Relaxed surfaces of RuBO3 (R-3c)

Miller indices refer to the conventional cell with roughly a = 4.7 Å, c = 14.4 Å. A slab's termination, or an adsorbate's site, needn't be the most stable one. Unless it was free, the lattice is the bulk crystal's, which may come from another functional.

A (10-14) slab with H2O added as an adsorbate (12 B, 2 H, 37 O and 12 Ru atoms), relaxed in r2SCAN with the first 20 atoms held:
63
Lattice="4.6609 7.2628 0 -4.6609 7.2628 0 0 0 21.4415" pbc="T T F"
O 0.739 1.522 6.018
O -0.749 5.154 6.018
O 0.739 8.785 6.019
O -0.749 12.414 6.018
O -1.356 2.449 6.696
B 0.036 2.416 6.74
B -0.046 6.048 6.74
O -3.317 6.08 6.695
O 1.346 6.081 6.696
O -1.355 9.712 6.698
B 0.037 9.679 6.741
B -0.048 13.31 6.739
Ru -2.322 4.257 6.814
Ru 2.339 4.256 6.816
Ru -2.349 7.888 6.814
Ru 2.311 7.888 6.814
O 0.688 3.335 7.578
O -0.698 6.967 7.577
O 3.962 6.966 7.576
O 0.689 10.598 7.579
O -1.635 4.562 8.683
O -3.033 8.214 8.679
O 1.638 8.198 8.678
O -1.636 11.828 8.681
O -0.961 1.823 9.478
Ru 0.005 3.645 9.487
O 0.961 5.448 9.482
B 2.328 5.444 9.475
B -2.339 5.451 9.458
Ru 0.012 7.264 9.467
Ru 4.656 7.261 9.456
B -2.321 9.085 9.472
O -0.955 9.08 9.464
B 2.328 9.083 9.481
Ru 0.005 10.893 9.464
O 0.955 12.715 9.453
O -1.634 6.348 10.228
O 1.64 2.692 10.289
O 3.032 6.313 10.27
O 1.614 9.94 10.278
O -3.934 7.531 11.331
O -0.658 3.955 11.352
O 0.736 7.565 11.357
O -0.646 11.2 11.359
Ru -2.22 6.678 12.103
Ru -2.262 10.278 12.127
Ru 2.427 10.303 12.115
B 0.032 1.074 12.18
Ru 2.319 6.565 12.151
O 3.334 8.405 12.227
O -1.279 8.498 12.234
B 0.13 8.507 12.207
B 0.023 12.119 12.193
O 1.415 12.102 12.21
O 1.361 4.732 12.448
B -0.112 4.68 12.524
O -0.677 5.913 12.913
O 0.825 9.379 12.942
O -0.701 12.992 12.925
O 0.813 1.882 13.018
H 0.223 2.501 13.551
O -0.723 3.684 13.639
H -1.006 4.22 14.388

A (10-14) slab with H2O added as an adsorbate (12 B, 2 H, 37 O and 12 Ru atoms), relaxed in r2SCAN with the first 20 atoms held:
63
Lattice="4.6609 7.2628 0 -4.6609 7.2628 0 0 0 21.4415" pbc="T T F"
O 0.739 1.522 6.018
O -0.749 5.154 6.018
O 0.739 8.785 6.019
O -0.749 12.414 6.018
O -1.356 2.449 6.696
B 0.036 2.416 6.74
B -0.046 6.048 6.74
O -3.317 6.08 6.695
O 1.346 6.081 6.696
O -1.355 9.712 6.698
B 0.037 9.679 6.741
B -0.048 13.31 6.739
Ru -2.322 4.257 6.814
Ru 2.339 4.256 6.816
Ru -2.349 7.888 6.814
Ru 2.311 7.888 6.814
O 0.688 3.335 7.578
O -0.698 6.967 7.577
O 3.962 6.966 7.576
O 0.689 10.598 7.579
O -1.642 4.571 8.68
O -3.031 8.203 8.679
O 1.626 8.2 8.68
O -1.64 11.832 8.681
O -0.965 1.82 9.469
Ru -0.006 3.636 9.465
B -2.345 5.449 9.471
O 0.953 5.451 9.467
B 2.326 5.459 9.473
Ru -0.008 7.262 9.469
Ru 4.655 7.264 9.465
B -2.33 9.083 9.468
O -0.963 9.082 9.473
B 2.33 9.079 9.472
Ru -0.008 10.898 9.47
O 0.949 12.712 9.47
O 1.624 2.697 10.258
O -1.639 6.324 10.267
O 3.021 6.338 10.263
O 1.621 9.956 10.263
O -0.712 3.937 11.359
O -3.98 7.559 11.365
O 0.675 7.57 11.364
O -0.701 11.192 11.366
Ru -2.34 6.64 12.128
Ru -2.357 10.274 12.123
Ru 2.312 10.275 12.126
B 0.025 1.213 12.206
B -0.053 4.836 12.199
O 1.336 4.807 12.225
Ru 2.318 6.63 12.157
O -1.37 8.449 12.242
B 0.021 8.496 12.178
O 3.293 8.451 12.249
B -0.053 12.114 12.205
O 1.347 12.078 12.243
O 0.731 2.11 12.924
O 0.72 9.371 12.94
O -0.732 13.011 12.932
O -0.74 5.722 12.958
H 0.59 6.509 13.96
O 1.479 6.926 14.073
H 1.314 7.886 14.133

A (10-14) slab with NH3 added as an adsorbate (12 B, 3 H, 1 N, 36 O and 12 Ru atoms), relaxed in r2SCAN with the first 20 atoms held:
64
Lattice="4.6609 7.2628 0 -4.6609 7.2628 0 0 0 21.4415" pbc="T T F"
O 0.739 1.522 6.018
O -0.749 5.154 6.018
O 0.739 8.785 6.019
O -0.749 12.414 6.018
O -1.356 2.449 6.696
B 0.036 2.416 6.74
B -0.046 6.048 6.74
O -3.317 6.08 6.695
O 1.346 6.081 6.696
O -1.355 9.712 6.698
B 0.037 9.679 6.741
B -0.048 13.31 6.739
Ru -2.322 4.257 6.814
Ru 2.339 4.256 6.816
Ru -2.349 7.888 6.814
Ru 2.311 7.888 6.814
O 0.688 3.335 7.578
O -0.698 6.967 7.577
O 3.962 6.966 7.576
O 0.689 10.598 7.579
O -1.643 4.565 8.676
O -3.039 8.204 8.677
O 1.63 8.206 8.68
O -1.643 11.834 8.681
O -0.963 1.819 9.478
Ru -0.012 3.637 9.467
B -2.334 5.464 9.465
O 0.947 5.451 9.467
B 2.314 5.451 9.47
Ru -0.009 7.265 9.462
Ru 4.656 7.262 9.475
B -2.334 9.079 9.47
O -0.968 9.085 9.471
B 2.331 9.083 9.47
Ru -0.007 10.9 9.465
O 0.951 12.711 9.468
O -1.649 6.349 10.242
O 1.616 2.695 10.26
O 3.02 6.328 10.264
O 1.621 9.96 10.259
O -0.714 3.945 11.36
O -3.983 7.57 11.386
O 0.673 7.561 11.369
O -0.711 11.2 11.356
Ru 2.319 6.644 12.126
Ru -2.357 10.285 12.12
Ru 2.301 10.277 12.123
B 0.021 1.236 12.194
B -0.063 4.849 12.212
O 1.334 4.824 12.238
Ru -2.342 6.637 12.186
B 0.023 8.482 12.206
B -0.064 12.103 12.205
O 1.326 12.076 12.248
O -1.369 8.458 12.257
O 3.289 8.451 12.252
O 0.708 2.14 12.93
O 0.731 9.372 12.933
O -0.751 5.715 12.978
O -0.773 12.975 12.959
N -3.007 6.917 14.137
H -3.93 6.484 14.216
H -3.092 7.908 14.348
H -2.358 6.474 14.78

A (10-14) slab (12 B, 36 O and 12 Ru atoms), relaxed in r2SCAN with the first 20 atoms held:
60
Lattice="4.6609 7.2628 0 -4.6609 7.2628 0 0 0 21.4415" pbc="T T F"
O 0.739 1.522 6.018
O -0.749 5.154 6.018
O 0.739 8.785 6.019
O -0.749 12.414 6.018
O -1.356 2.449 6.696
B 0.036 2.416 6.74
B -0.046 6.048 6.74
O -3.317 6.08 6.695
O 1.346 6.081 6.696
O -1.355 9.712 6.698
B 0.037 9.679 6.741
B -0.048 13.31 6.739
Ru -2.322 4.257 6.814
Ru 2.339 4.256 6.816
Ru -2.349 7.888 6.814
Ru 2.311 7.888 6.814
O 0.688 3.335 7.578
O -0.698 6.967 7.577
O 3.962 6.966 7.576
O 0.689 10.598 7.579
O -1.641 4.572 8.68
O -3.031 8.2 8.68
O 1.629 8.201 8.68
O -1.64 11.833 8.681
O -0.96 1.819 9.467
Ru -0.007 3.635 9.468
O 0.949 5.45 9.469
B -2.345 5.45 9.47
B 2.316 5.45 9.469
Ru -0.006 7.265 9.47
Ru 4.655 7.266 9.468
B -2.327 9.08 9.469
O -0.96 9.082 9.469
B 2.334 9.081 9.468
Ru -0.006 10.897 9.47
O 0.949 12.713 9.47
O 1.629 2.698 10.256
O -1.643 6.332 10.26
O 3.02 6.331 10.257
O 1.63 9.96 10.258
O -0.7 3.934 11.361
O -3.974 7.566 11.362
O 0.686 7.563 11.363
O -0.701 11.196 11.362
Ru -2.324 6.644 12.126
Ru 2.338 6.642 12.124
Ru -2.352 10.274 12.122
Ru 2.31 10.273 12.123
B 0.035 1.221 12.2
O 1.344 4.818 12.242
B -0.049 4.851 12.198
O 3.303 8.449 12.239
O -1.358 8.451 12.241
B 0.034 8.484 12.201
B -0.049 12.114 12.2
O 1.344 12.081 12.243
O 0.736 2.116 12.921
O -0.752 5.745 12.92
O 0.737 9.378 12.921
O -0.751 13.008 12.922
